Relaxed structures from a DFT study of HCl adsorbed on GaN(0001), with NH2 on three in four of the top Ga atoms and NH3 on the rest

They can include metastable forms and reference structures, such as a clean host or a free molecule. Learned potentials proposed many of the starting structures, and made any amorphous part.

A slab (ClGa48H37N60), relaxed in r2SCAN+rVV10 with the first 57 atoms held:
146
Lattice="11.0056 0 0 -5.5028 9.5311 0 0 0 29" pbc="T T F"
H 1.828 0.011 5
H -0.904 1.588 5
H 1.828 3.165 5
H 7.331 3.188 5
H 4.598 4.766 5
H 7.33 6.342 5
H 1.827 6.365 5
H -0.904 7.942 5
H 1.828 9.52 5
N 7.339 0.003 6.02
N 4.586 1.588 5.954
N 10.085 1.588 6.02
N 1.836 3.18 6.02
N 7.339 3.174 6.02
N -0.917 4.766 5.954
N 4.582 4.766 6.02
N -3.667 6.357 6.02
N 1.836 6.351 6.02
N -0.921 7.942 6.02
N 4.586 7.943 5.954
N -3.667 9.528 6.02
Ga 3.708 0.068 6.603
Ga 0.917 1.588 6.64
Ga 6.341 1.589 6.604
Ga 3.708 3.109 6.603
Ga -1.795 3.245 6.604
Ga 0.839 4.766 6.603
Ga 6.42 4.766 6.64
Ga -1.795 6.286 6.603
Ga 3.708 6.422 6.603
Ga 0.917 7.943 6.64
Ga 6.342 7.943 6.603
Ga 3.708 9.463 6.604
N 3.668 0 8.56
N 9.171 0 8.56
N 0.917 1.589 8.56
N 6.42 1.589 8.56
N -1.834 3.177 8.56
N 3.668 3.177 8.56
N 0.917 4.766 8.56
N 6.42 4.766 8.56
N -1.834 6.354 8.56
N 3.668 6.354 8.56
N -4.586 7.943 8.56
N 0.917 7.943 8.56
Ga 1.834 0 9.198
Ga 7.337 0 9.198
Ga -0.917 1.589 9.198
Ga 4.586 1.589 9.198
Ga 1.834 3.177 9.198
Ga 7.337 3.177 9.198
Ga -0.917 4.766 9.198
Ga 4.586 4.766 9.198
Ga -3.668 6.354 9.198
Ga 1.834 6.354 9.198
Ga -0.917 7.943 9.198
Ga 4.586 7.943 9.198
N 1.837 0.005 11.143
N 7.332 -0.001 11.143
N -0.911 1.591 11.137
N 4.586 1.589 11.148
N 1.83 3.173 11.136
N 7.335 3.18 11.143
N -0.922 4.766 11.146
N 4.593 4.764 11.137
N 1.83 6.359 11.133
N 7.336 6.35 11.143
N -0.919 7.943 11.142
N 4.591 7.942 11.141
Ga 9.175 0.004 11.767
Ga 0.919 1.589 11.805
Ga 6.42 1.596 11.788
Ga 3.663 3.183 11.783
Ga 9.168 3.172 11.79
Ga 0.919 4.766 11.777
Ga 6.422 4.765 11.809
Ga 3.665 6.348 11.77
Ga -1.838 6.358 11.795
Ga -4.575 7.945 11.785
Ga 0.91 7.939 11.792
Ga -1.833 9.53 11.8
N 3.677 0 13.749
N 9.173 0.002 13.709
N 0.918 1.586 13.744
N 6.424 1.594 13.749
N 3.66 3.189 13.717
N 9.168 3.165 13.734
N 0.92 4.77 13.712
N -1.84 6.358 13.744
N 3.661 6.351 13.705
N 0.911 7.941 13.732
N -4.575 7.95 13.732
N 6.425 4.762 13.751
Ga 4.581 1.604 14.33
Ga -0.914 4.762 14.303
Ga 4.586 7.935 14.27
Ga 1.831 9.526 14.304
Ga 1.844 0.009 14.411
Ga -0.907 1.586 14.396
Ga 1.826 3.185 14.398
Ga 7.343 3.186 14.43
Ga 4.582 4.771 14.385
Ga 1.834 6.35 14.386
Ga 7.329 6.355 14.406
Ga -0.913 7.938 14.427
N 1.963 0.154 16.307
N 10.025 1.409 16.306
N 4.447 1.817 16.28
N 1.653 3.243 16.3
N 7.45 3.271 16.336
N -0.859 4.687 16.285
N 4.61 4.702 16.29
N 7.135 6.417 16.306
N 1.895 6.502 16.291
N -0.831 7.737 16.309
N 4.595 7.862 16.269
N 2.041 9.403 16.267
H 8.44 0.319 16.511
H 3.498 1.529 16.536
H 4.534 2.838 16.477
H -0.012 4.129 16.538
H 5.426 7.317 16.549
H 2.125 8.402 16.495
H 1.706 2.277 16.624
H -1.726 4.242 16.619
H 5.404 5.258 16.607
H 0.972 6.859 16.567
H 3.741 7.371 16.578
H -0.082 1.629 16.721
H 9.403 2.106 16.707
H 2.45 3.685 16.746
H 6.618 3.724 16.706
H 3.809 5.153 16.715
H -0.765 5.638 16.652
H -3.54 7.285 16.71
H -1.71 7.433 16.707
H 4.619 8.812 16.654
H -2.755 9.181 16.706
H 7.428 2.369 16.805
H 1.947 5.605 16.76
H 7.56 5.651 16.819
H -0.483 8.473 16.93
H -4.351 9.475 16.872
H 6.841 0.207 16.978
H 5.054 1.319 16.968
Cl 5.782 0.427 18.629

A slab (ClGa48H37N60), relaxed in r2SCAN+rVV10 with the first 57 atoms held:
146
Lattice="11.0056 0 0 -5.5028 9.5311 0 0 0 29" pbc="T T F"
H 1.828 0.011 5
H -0.904 1.588 5
H 1.828 3.165 5
H 7.331 3.188 5
H 4.598 4.766 5
H 7.33 6.342 5
H 1.827 6.365 5
H -0.904 7.942 5
H 1.828 9.52 5
N 7.339 0.003 6.02
N 4.586 1.588 5.954
N 10.085 1.588 6.02
N 1.836 3.18 6.02
N 7.339 3.174 6.02
N -0.917 4.766 5.954
N 4.582 4.766 6.02
N -3.667 6.357 6.02
N 1.836 6.351 6.02
N -0.921 7.942 6.02
N 4.586 7.943 5.954
N -3.667 9.528 6.02
Ga 3.708 0.068 6.603
Ga 0.917 1.588 6.64
Ga 6.341 1.589 6.604
Ga 3.708 3.109 6.603
Ga -1.795 3.245 6.604
Ga 0.839 4.766 6.603
Ga 6.42 4.766 6.64
Ga -1.795 6.286 6.603
Ga 3.708 6.422 6.603
Ga 0.917 7.943 6.64
Ga 6.342 7.943 6.603
Ga 3.708 9.463 6.604
N 3.668 0 8.56
N 9.171 0 8.56
N 0.917 1.589 8.56
N 6.42 1.589 8.56
N -1.834 3.177 8.56
N 3.668 3.177 8.56
N 0.917 4.766 8.56
N 6.42 4.766 8.56
N -1.834 6.354 8.56
N 3.668 6.354 8.56
N -4.586 7.943 8.56
N 0.917 7.943 8.56
Ga 1.834 0 9.198
Ga 7.337 0 9.198
Ga -0.917 1.589 9.198
Ga 4.586 1.589 9.198
Ga 1.834 3.177 9.198
Ga 7.337 3.177 9.198
Ga -0.917 4.766 9.198
Ga 4.586 4.766 9.198
Ga -3.668 6.354 9.198
Ga 1.834 6.354 9.198
Ga -0.917 7.943 9.198
Ga 4.586 7.943 9.198
N 1.831 0.004 11.143
N -0.914 1.589 11.143
N 4.582 1.584 11.141
N 1.829 3.171 11.137
N 7.339 3.182 11.143
N -0.917 4.766 11.148
N 4.591 4.767 11.133
N -3.668 6.356 11.142
N 1.833 6.36 11.136
N -0.915 7.937 11.143
N 4.588 7.947 11.146
N 1.833 9.525 11.138
Ga 9.168 0.005 11.79
Ga 0.915 1.587 11.809
Ga 6.421 1.584 11.767
Ga -1.828 3.174 11.787
Ga 3.664 3.183 11.77
Ga 0.925 4.768 11.783
Ga 6.42 4.774 11.793
Ga -1.837 6.354 11.8
Ga 3.667 6.353 11.777
Ga -4.581 7.945 11.795
Ga 0.916 7.941 11.805
Ga -1.838 9.521 11.785
N 9.162 0.009 13.734
N 6.42 1.587 13.71
N 3.668 3.185 13.705
N 9.173 3.171 13.748
N 0.931 4.768 13.716
N 6.421 4.772 13.733
N -1.839 6.347 13.749
N 3.671 6.35 13.712
N -4.58 7.946 13.743
N 0.914 7.944 13.744
N -1.833 9.518 13.732
N 0.911 1.587 13.75
Ga 4.578 1.592 14.271
Ga 7.335 3.183 14.304
Ga -0.903 4.762 14.33
Ga 4.581 7.941 14.302
Ga 1.838 0.007 14.406
Ga -0.913 1.579 14.43
Ga 1.839 3.178 14.385
Ga 4.582 4.768 14.386
Ga 1.844 6.357 14.397
Ga 7.33 6.354 14.426
Ga -0.915 7.93 14.41
Ga 1.827 9.524 14.396
N 1.985 0.145 16.306
N 7.208 0.14 16.307
N 10.111 1.444 16.336
N 4.509 1.619 16.269
N 7.123 3.063 16.267
N 1.763 3.188 16.289
N 4.682 4.639 16.291
N -0.654 4.771 16.279
N 7.116 6.383 16.308
N 1.979 6.479 16.299
N -0.848 7.753 16.305
N 4.487 7.933 16.285
H 3.62 1.171 16.547
H 7.061 2.064 16.511
H 6.213 3.49 16.494
H 0.187 4.186 16.477
H -0.431 5.738 16.536
H 3.58 7.479 16.538
H 1.846 2.223 16.608
H 4.512 2.602 16.58
H 5.451 5.26 16.57
H 1.113 6.913 16.622
H 4.536 8.907 16.619
H 8.12 0.341 16.709
H 5.319 1.12 16.652
H -0.091 1.944 16.708
H 2.555 3.656 16.714
H 1.966 5.568 16.745
H -3.712 7.296 16.708
H -1.678 7.329 16.706
H 5.264 7.377 16.653
H 1.461 8.776 16.717
H -2.935 8.956 16.715
H 1.107 0.165 16.814
H 9.337 1.911 16.8
H 3.878 5.041 16.761
H 7.579 5.713 16.927
H -0.617 8.559 16.871
H 7.762 3.504 16.979
H -1.39 4.493 16.965
Cl 8.476 4.324 18.629

A slab (ClGa48H37N60), relaxed in r2SCAN+rVV10 with the first 57 atoms held:
146
Lattice="11.0056 0 0 -5.5028 9.5311 0 0 0 29" pbc="T T F"
H 1.828 0.011 5
H -0.904 1.588 5
H 1.828 3.165 5
H 7.331 3.188 5
H 4.598 4.766 5
H 7.33 6.342 5
H 1.827 6.365 5
H -0.904 7.942 5
H 1.828 9.52 5
N 7.339 0.003 6.02
N 4.586 1.588 5.954
N 10.085 1.588 6.02
N 1.836 3.18 6.02
N 7.339 3.174 6.02
N -0.917 4.766 5.954
N 4.582 4.766 6.02
N -3.667 6.357 6.02
N 1.836 6.351 6.02
N -0.921 7.942 6.02
N 4.586 7.943 5.954
N -3.667 9.528 6.02
Ga 3.708 0.068 6.603
Ga 0.917 1.588 6.64
Ga 6.341 1.589 6.604
Ga 3.708 3.109 6.603
Ga -1.795 3.245 6.604
Ga 0.839 4.766 6.603
Ga 6.42 4.766 6.64
Ga -1.795 6.286 6.603
Ga 3.708 6.422 6.603
Ga 0.917 7.943 6.64
Ga 6.342 7.943 6.603
Ga 3.708 9.463 6.604
N 3.668 0 8.56
N 9.171 0 8.56
N 0.917 1.589 8.56
N 6.42 1.589 8.56
N -1.834 3.177 8.56
N 3.668 3.177 8.56
N 0.917 4.766 8.56
N 6.42 4.766 8.56
N -1.834 6.354 8.56
N 3.668 6.354 8.56
N -4.586 7.943 8.56
N 0.917 7.943 8.56
Ga 1.834 0 9.198
Ga 7.337 0 9.198
Ga -0.917 1.589 9.198
Ga 4.586 1.589 9.198
Ga 1.834 3.177 9.198
Ga 7.337 3.177 9.198
Ga -0.917 4.766 9.198
Ga 4.586 4.766 9.198
Ga -3.668 6.354 9.198
Ga 1.834 6.354 9.198
Ga -0.917 7.943 9.198
Ga 4.586 7.943 9.198
N 1.834 0.002 11.148
N 7.333 0.001 11.137
N -0.913 1.587 11.137
N 4.586 1.592 11.143
N 1.833 3.174 11.137
N 7.337 3.18 11.141
N -0.922 4.765 11.147
N 4.593 4.764 11.138
N 7.338 6.349 11.144
N 1.829 6.36 11.133
N -0.915 7.943 11.144
N 4.584 7.942 11.143
Ga 3.676 0.004 11.784
Ga 9.166 0.004 11.782
Ga 0.914 1.594 11.794
Ga 6.422 1.592 11.793
Ga 3.667 3.181 11.789
Ga 9.17 3.167 11.789
Ga 0.92 4.767 11.776
Ga 6.423 4.763 11.807
Ga 3.663 6.346 11.775
Ga -1.834 6.357 11.792
Ga 0.919 7.947 11.798
Ga 6.42 7.935 11.78
N 3.674 0.005 13.739
N 9.164 0.004 13.719
N 0.914 1.591 13.742
N 6.417 1.593 13.734
N 3.663 3.186 13.728
N 9.176 3.156 13.733
N 0.922 4.765 13.708
N 6.426 4.765 13.746
N 3.654 6.344 13.711
N 0.916 7.949 13.734
N 6.416 7.934 13.734
N -1.832 6.357 13.75
Ga 1.827 0.006 14.31
Ga 4.58 1.605 14.341
Ga -0.908 4.754 14.295
Ga 4.563 7.933 14.289
Ga 7.33 0.002 14.402
Ga 10.093 1.572 14.418
Ga 1.832 3.178 14.402
Ga 7.341 3.178 14.406
Ga 4.586 4.771 14.394
Ga 7.333 6.345 14.415
Ga 1.824 6.355 14.385
Ga -0.905 7.939 14.394
N 7.246 0.088 16.309
N 10.123 1.342 16.315
N 4.697 1.755 16.322
N 7.503 3.239 16.314
N 1.726 3.346 16.283
N -0.869 4.575 16.283
N 4.671 4.696 16.296
N 7.223 6.344 16.323
N 1.872 6.452 16.294
N 4.469 7.89 16.281
N -1.049 8.095 16.296
N -3.572 9.323 16.262
H -2.644 8.833 16.398
H 4.785 2.777 16.508
H 0.022 4.065 16.507
H 3.574 7.424 16.534
H 5.569 1.283 16.605
H 2.588 3.742 16.647
H -1.728 4.056 16.554
H 5.445 5.281 16.607
H 1.042 6.947 16.607
H -4.28 8.691 16.616
H 4.481 8.87 16.616
H 8.129 0.456 16.658
H 0.02 1.516 16.743
H 7.482 2.295 16.69
H 6.669 3.659 16.718
H 7.465 5.424 16.683
H 1.784 5.526 16.705
H 5.249 7.344 16.659
H -0.399 8.748 16.721
H 1.715 8.687 16.708
H 9.494 1.968 16.807
H 3.862 5.099 16.759
H -0.849 5.449 16.791
H -3.124 6.972 16.769
H 1.671 2.512 16.868
H -1.058 7.279 16.889
H 1.995 0.554 16.988
H 3.943 1.454 16.97
Cl 2.527 1.416 18.666

A slab (ClGa48H37N60), relaxed in r2SCAN+rVV10 with the first 57 atoms held:
146
Lattice="11.0056 0 0 -5.5028 9.5311 0 0 0 29" pbc="T T F"
H 1.828 0.011 5
H -0.904 1.588 5
H 1.828 3.165 5
H 7.331 3.188 5
H 4.598 4.766 5
H 7.33 6.342 5
H 1.827 6.365 5
H -0.904 7.942 5
H 1.828 9.52 5
N 7.339 0.003 6.02
N 4.586 1.588 5.954
N 10.085 1.588 6.02
N 1.836 3.18 6.02
N 7.339 3.174 6.02
N -0.917 4.766 5.954
N 4.582 4.766 6.02
N -3.667 6.357 6.02
N 1.836 6.351 6.02
N -0.921 7.942 6.02
N 4.586 7.943 5.954
N -3.667 9.528 6.02
Ga 3.708 0.068 6.603
Ga 0.917 1.588 6.64
Ga 6.341 1.589 6.604
Ga 3.708 3.109 6.603
Ga -1.795 3.245 6.604
Ga 0.839 4.766 6.603
Ga 6.42 4.766 6.64
Ga -1.795 6.286 6.603
Ga 3.708 6.422 6.603
Ga 0.917 7.943 6.64
Ga 6.342 7.943 6.603
Ga 3.708 9.463 6.604
N 3.668 0 8.56
N 9.171 0 8.56
N 0.917 1.589 8.56
N 6.42 1.589 8.56
N -1.834 3.177 8.56
N 3.668 3.177 8.56
N 0.917 4.766 8.56
N 6.42 4.766 8.56
N -1.834 6.354 8.56
N 3.668 6.354 8.56
N -4.586 7.943 8.56
N 0.917 7.943 8.56
Ga 1.834 0 9.198
Ga 7.337 0 9.198
Ga -0.917 1.589 9.198
Ga 4.586 1.589 9.198
Ga 1.834 3.177 9.198
Ga 7.337 3.177 9.198
Ga -0.917 4.766 9.198
Ga 4.586 4.766 9.198
Ga -3.668 6.354 9.198
Ga 1.834 6.354 9.198
Ga -0.917 7.943 9.198
Ga 4.586 7.943 9.198
N 1.835 0.002 11.143
N -0.912 1.584 11.137
N 4.586 1.589 11.145
N 1.834 3.17 11.136
N 7.331 3.183 11.137
N -0.923 4.764 11.141
N 4.591 4.769 11.14
N 1.833 6.357 11.143
N 7.333 6.353 11.144
N -0.916 7.942 11.142
N 4.588 7.944 11.148
N 1.833 9.529 11.135
Ga 3.668 -0.001 11.789
Ga 9.167 0.003 11.788
Ga 0.918 1.585 11.802
Ga 6.426 1.589 11.785
Ga 3.669 3.184 11.783
Ga 9.165 3.166 11.775
Ga 0.915 4.757 11.766
Ga 6.419 4.767 11.811
Ga -1.84 6.356 11.786
Ga 3.672 6.353 11.782
Ga -4.58 7.946 11.798
Ga 0.915 7.95 11.791
N 3.679 -0.001 13.74
N 9.16 0.005 13.727
N 0.92 1.585 13.739
N 6.432 1.584 13.723
N 3.67 3.191 13.721
N 9.164 3.16 13.711
N 0.912 4.753 13.707
N -1.839 6.352 13.736
N 3.663 6.355 13.738
N 0.914 7.945 13.733
N -4.581 7.951 13.746
N 6.417 4.77 13.752
Ga 4.596 1.603 14.298
Ga -0.927 4.748 14.283
Ga 1.828 6.348 14.303
Ga 4.574 7.95 14.329
Ga 1.845 0.013 14.412
Ga -0.912 1.583 14.391
Ga 1.84 3.169 14.389
Ga 7.334 3.178 14.394
Ga 4.585 4.768 14.428
Ga 7.328 6.357 14.41
Ga -0.916 7.936 14.388
Ga 1.831 9.524 14.415
N 1.567 6.186 16.245
N 7.207 0.042 16.318
N 2.048 0.174 16.302
N 10.166 1.436 16.292
N 4.661 1.699 16.285
N 1.759 3.223 16.3
N 7.461 3.244 16.303
N -0.995 4.579 16.279
N 4.645 4.683 16.327
N 7.195 6.379 16.306
N -0.822 7.723 16.287
N 4.682 8.063 16.287
H 0.654 6.665 16.42
H -1.886 4.072 16.499
H 1.453 5.198 16.483
H 4.764 9.079 16.502
H 5.499 1.187 16.605
H 1.831 2.25 16.605
H 4.713 2.702 16.552
H -0.18 4.031 16.59
H 5.426 5.278 16.613
H 5.527 7.558 16.571
H 8.075 0.355 16.745
H 3.8 1.289 16.66
H -0.037 1.931 16.666
H 7.399 2.306 16.691
H 2.599 3.639 16.695
H 6.643 3.714 16.684
H -0.984 5.482 16.745
H -1.697 7.412 16.69
H -2.788 9.043 16.679
H 9.373 1.861 16.759
H 3.868 5.099 16.836
H 7.567 5.595 16.827
H -3.556 7.232 16.784
H -0.482 8.505 16.836
H 1.572 8.671 16.766
H 1.21 0.122 16.868
H 3.947 7.706 16.941
H 2.21 6.571 16.993
Cl 3.027 7.133 18.656

A slab (ClGa48H37N60), relaxed in r2SCAN+rVV10 with the first 57 atoms held:
146
Lattice="11.0056 0 0 -5.5028 9.5311 0 0 0 29" pbc="T T F"
H 1.828 0.011 5
H -0.904 1.588 5
H 1.828 3.165 5
H 7.331 3.188 5
H 4.598 4.766 5
H 7.33 6.342 5
H 1.827 6.365 5
H -0.904 7.942 5
H 1.828 9.52 5
N 7.339 0.003 6.02
N 4.586 1.588 5.954
N 10.085 1.588 6.02
N 1.836 3.18 6.02
N 7.339 3.174 6.02
N -0.917 4.766 5.954
N 4.582 4.766 6.02
N -3.667 6.357 6.02
N 1.836 6.351 6.02
N -0.921 7.942 6.02
N 4.586 7.943 5.954
N -3.667 9.528 6.02
Ga 3.708 0.068 6.603
Ga 0.917 1.588 6.64
Ga 6.341 1.589 6.604
Ga 3.708 3.109 6.603
Ga -1.795 3.245 6.604
Ga 0.839 4.766 6.603
Ga 6.42 4.766 6.64
Ga -1.795 6.286 6.603
Ga 3.708 6.422 6.603
Ga 0.917 7.943 6.64
Ga 6.342 7.943 6.603
Ga 3.708 9.463 6.604
N 3.668 0 8.56
N 9.171 0 8.56
N 0.917 1.589 8.56
N 6.42 1.589 8.56
N -1.834 3.177 8.56
N 3.668 3.177 8.56
N 0.917 4.766 8.56
N 6.42 4.766 8.56
N -1.834 6.354 8.56
N 3.668 6.354 8.56
N -4.586 7.943 8.56
N 0.917 7.943 8.56
Ga 1.834 0 9.198
Ga 7.337 0 9.198
Ga -0.917 1.589 9.198
Ga 4.586 1.589 9.198
Ga 1.834 3.177 9.198
Ga 7.337 3.177 9.198
Ga -0.917 4.766 9.198
Ga 4.586 4.766 9.198
Ga -3.668 6.354 9.198
Ga 1.834 6.354 9.198
Ga -0.917 7.943 9.198
Ga 4.586 7.943 9.198
N 1.836 0.003 11.144
N -0.912 1.586 11.137
N 4.586 1.587 11.146
N 1.83 3.172 11.136
N 7.337 3.183 11.137
N -0.919 4.766 11.146
N 4.592 4.765 11.136
N 1.832 6.36 11.136
N 7.334 6.354 11.144
N -0.915 7.94 11.144
N 4.587 7.944 11.146
N 1.829 9.528 11.137
Ga 9.165 0.005 11.781
Ga 0.917 1.588 11.804
Ga 6.427 1.593 11.781
Ga 3.664 3.182 11.776
Ga 9.171 3.169 11.782
Ga 0.923 4.767 11.777
Ga 6.421 4.766 11.804
Ga 3.666 6.349 11.776
Ga -1.84 6.356 11.792
Ga -4.581 7.947 11.791
Ga 0.916 7.944 11.803
Ga -1.833 9.526 11.791
N 9.157 0.005 13.722
N 0.917 1.587 13.743
N 6.432 1.6 13.723
N 3.662 3.186 13.713
N 9.175 3.161 13.724
N 0.927 4.768 13.714
N 6.422 4.766 13.743
N 3.665 6.345 13.714
N -1.845 6.35 13.746
N 0.915 7.944 13.742
N -4.584 7.954 13.745
N -1.825 9.524 13.745
Ga 4.591 1.603 14.283
Ga -0.909 4.754 14.285
Ga 4.571 7.941 14.284
Ga 1.845 0.015 14.405
Ga 7.324 0.003 14.395
Ga 10.094 1.575 14.399
Ga 1.832 3.18 14.392
Ga 7.346 3.188 14.401
Ga 4.585 4.763 14.392
Ga 1.837 6.356 14.393
Ga 7.32 6.356 14.405
Ga -0.91 7.928 14.406
N 7.193 0.067 16.311
N 1.986 0.164 16.308
N 10.106 1.415 16.313
N 4.642 1.704 16.27
N 1.735 3.197 16.305
N 7.478 3.277 16.315
N -0.851 4.661 16.277
N 4.618 4.67 16.305
N 1.903 6.432 16.306
N 7.118 6.404 16.308
N -0.851 7.726 16.307
N 4.467 7.937 16.276
H 4.687 2.708 16.533
H -0.004 4.119 16.537
H 3.574 7.474 16.539
H 5.481 1.194 16.588
H 1.845 2.219 16.585
H -1.717 4.192 16.59
H 5.41 5.252 16.586
H -0.778 5.612 16.648
H 1.002 6.825 16.59
H 5.255 7.398 16.645
H 4.493 8.921 16.59
H 8.057 0.439 16.696
H 3.789 1.29 16.652
H -0.064 1.863 16.677
H 9.353 1.974 16.706
H 7.378 2.345 16.71
H 2.558 3.644 16.698
H 6.669 3.77 16.682
H 3.819 5.161 16.697
H 1.88 5.495 16.699
H -3.648 7.304 16.704
H -1.745 7.471 16.706
H 1.667 8.647 16.669
H -2.843 9.052 16.706
H 1.121 0.081 16.829
H 7.617 5.688 16.825
H -0.483 8.508 16.838
Cl 6.023 0.32 19.26
H 5.512 0.384 20.434

A slab (ClGa48H37N60), relaxed in r2SCAN+rVV10 with the first 57 atoms held:
146
Lattice="11.0056 0 0 -5.5028 9.5311 0 0 0 29" pbc="T T F"
H 1.828 0.011 5
H -0.904 1.588 5
H 1.828 3.165 5
H 7.331 3.188 5
H 4.598 4.766 5
H 7.33 6.342 5
H 1.827 6.365 5
H -0.904 7.942 5
H 1.828 9.52 5
N 7.339 0.003 6.02
N 4.586 1.588 5.954
N 10.085 1.588 6.02
N 1.836 3.18 6.02
N 7.339 3.174 6.02
N -0.917 4.766 5.954
N 4.582 4.766 6.02
N -3.667 6.357 6.02
N 1.836 6.351 6.02
N -0.921 7.942 6.02
N 4.586 7.943 5.954
N -3.667 9.528 6.02
Ga 3.708 0.068 6.603
Ga 0.917 1.588 6.64
Ga 6.341 1.589 6.604
Ga 3.708 3.109 6.603
Ga -1.795 3.245 6.604
Ga 0.839 4.766 6.603
Ga 6.42 4.766 6.64
Ga -1.795 6.286 6.603
Ga 3.708 6.422 6.603
Ga 0.917 7.943 6.64
Ga 6.342 7.943 6.603
Ga 3.708 9.463 6.604
N 3.668 0 8.56
N 9.171 0 8.56
N 0.917 1.589 8.56
N 6.42 1.589 8.56
N -1.834 3.177 8.56
N 3.668 3.177 8.56
N 0.917 4.766 8.56
N 6.42 4.766 8.56
N -1.834 6.354 8.56
N 3.668 6.354 8.56
N -4.586 7.943 8.56
N 0.917 7.943 8.56
Ga 1.834 0 9.198
Ga 7.337 0 9.198
Ga -0.917 1.589 9.198
Ga 4.586 1.589 9.198
Ga 1.834 3.177 9.198
Ga 7.337 3.177 9.198
Ga -0.917 4.766 9.198
Ga 4.586 4.766 9.198
Ga -3.668 6.354 9.198
Ga 1.834 6.354 9.198
Ga -0.917 7.943 9.198
Ga 4.586 7.943 9.198
N 1.832 0.002 11.143
N 4.589 1.585 11.146
N 10.089 1.585 11.137
N 1.831 3.17 11.133
N 7.336 3.182 11.137
N -0.916 4.765 11.143
N 4.589 4.767 11.137
N 1.832 6.362 11.138
N 7.335 6.353 11.148
N -0.914 7.946 11.144
N 4.582 7.942 11.143
N 1.832 9.53 11.141
Ga 9.167 0 11.793
Ga 0.912 1.588 11.798
Ga 6.429 1.593 11.789
Ga 3.665 3.18 11.775
Ga 9.17 3.171 11.782
Ga 0.926 4.765 11.775
Ga 6.417 4.761 11.794
Ga -1.828 6.358 11.78
Ga 3.665 6.351 11.788
Ga 0.918 7.947 11.807
Ga 6.413 7.947 11.784
Ga -1.837 9.53 11.792
N 3.663 0.002 13.749
N 0.911 1.585 13.734
N 6.435 1.604 13.733
N 3.666 3.182 13.707
N 9.171 3.17 13.719
N 0.932 4.759 13.71
N 6.419 4.763 13.741
N 3.663 6.346 13.728
N -1.826 6.356 13.734
N 0.914 7.949 13.746
N 6.412 7.946 13.738
N 3.665 9.527 13.734
Ga 4.59 1.603 14.294
Ga -0.899 4.751 14.289
Ga 7.334 6.346 14.31
Ga 4.574 7.931 14.341
Ga 1.831 0.014 14.393
Ga 7.333 0.003 14.406
Ga 10.089 1.582 14.402
Ga 1.838 3.169 14.384
Ga 7.348 3.19 14.418
Ga 4.585 4.764 14.401
Ga 1.828 6.352 14.393
Ga -0.908 7.945 14.415
N 7.199 0.113 16.315
N 10.057 1.466 16.309
N 4.72 1.725 16.283
N 1.726 3.16 16.293
N 7.531 3.329 16.315
N 4.49 4.589 16.282
N -0.817 4.693 16.281
N -3.539 6.546 16.261
N 1.85 6.463 16.295
N -0.854 7.851 16.323
N 4.386 7.953 16.323
N -3.738 9.344 16.295
H -3.586 7.595 16.396
H 4.716 2.752 16.508
H 0.034 4.151 16.534
H 3.457 7.519 16.508
H 5.597 1.24 16.557
H 1.716 2.193 16.605
H -1.671 4.213 16.616
H 3.715 5.137 16.644
H -2.634 6.259 16.615
H 0.957 6.842 16.606
H 4.36 8.944 16.607
H 0.875 0.057 16.719
H 8.028 0.566 16.691
H -0.13 1.913 16.707
H 9.294 2.043 16.657
H 2.572 3.548 16.706
H 6.93 4.025 16.744
H -0.734 5.642 16.659
H -0.179 8.521 16.683
H 1.749 8.712 16.72
H 3.949 1.306 16.786
H 7.3 2.472 16.806
H 1.904 5.561 16.758
H -1.727 8.107 16.768
H 2.478 0.21 16.889
H 5.239 4.957 16.87
H 6.777 6.214 16.989
H 5.024 7.449 16.969
Cl 5.767 6.233 18.666
